Relaxed surfaces of Co5Fe4 (I4/mmm)

Miller indices refer to the conventional cell with roughly a = 2.8 Å, c = 25.5 Å. A slab's termination, or an adsorbate's site, needn't be the most stable one. Unless it was free, the lattice is the bulk crystal's, which may come from another functional.

A (1 1 14) slab (40 Co and 32 Fe atoms, net moment 168.8 μB), relaxed in r2SCAN:
72
Lattice="4.0047 0 0 0 18.9455 0 0 0 24.7712" pbc="T T F"
Co 0 1.914 7.217
Fe 2.002 10.166 7.362
Fe 0 18.385 7.466
Co 2.002 7.716 7.646
Co 0 15.958 7.798
Co 2.002 5.279 8.014
Fe 0 13.44 8.009
Fe 2.002 2.845 8.208
Co 2.002 0.425 8.407
Co 0 11.06 8.369
Fe 0 8.662 8.53
Fe 2.002 16.951 8.639
Co 0 6.251 8.876
Co 2.002 14.507 8.969
Co 0 3.839 9.098
Fe 2.002 12.096 9.201
Fe 0 1.404 9.469
Co 2.002 9.636 9.644
Co 0 17.891 9.76
Fe 2.002 7.198 9.916
Fe 0 15.46 10.048
Co 2.002 4.769 10.269
Co 0 13.02 10.342
Co 2.002 2.324 10.52
Fe 0 10.579 10.688
Fe 2.002 18.852 10.814
Co 0 8.152 10.987
Co 2.002 16.408 11.093
Fe 0 5.708 11.265
Fe 2.002 13.974 11.383
Co 0 3.293 11.568
Co 2.002 11.545 11.694
Co 0 0.842 11.849
Fe 2.002 9.099 12.025
Fe 0 17.373 12.161
Co 2.002 6.675 12.331
Co 0 14.921 12.44
Fe 2.002 4.222 12.61
Fe 0 12.496 12.746
Co 2.002 1.808 12.922
Co 0 10.05 13.077
Co 2.002 18.303 13.203
Fe 0 7.621 13.388
Fe 2.002 15.888 13.506
Co 0 5.187 13.678
Co 2.002 13.444 13.784
Fe 0 2.744 13.957
Fe 2.002 11.016 14.083
Co 0 0.326 14.251
Co 2.002 8.575 14.429
Co 0 16.826 14.503
Fe 2.002 6.136 14.723
Fe 0 14.398 14.855
Co 2.002 3.704 15.011
Co 0 11.96 15.127
Fe 2.002 1.246 15.302
Fe 0 9.5 15.571
Co 2.002 17.756 15.673
Co 0 7.088 15.802
Co 2.002 15.344 15.895
Fe 0 4.644 16.133
Fe 2.002 12.933 16.242
Co 0 2.225 16.364
Co 2.002 10.535 16.402
Fe 0 18.75 16.563
Fe 2.002 8.155 16.763
Co 0 16.317 16.757
Co 2.002 5.637 16.973
Co 0 13.879 17.125
Fe 2.002 3.211 17.305
Fe 0 11.43 17.409
Co 2.002 0.736 17.554
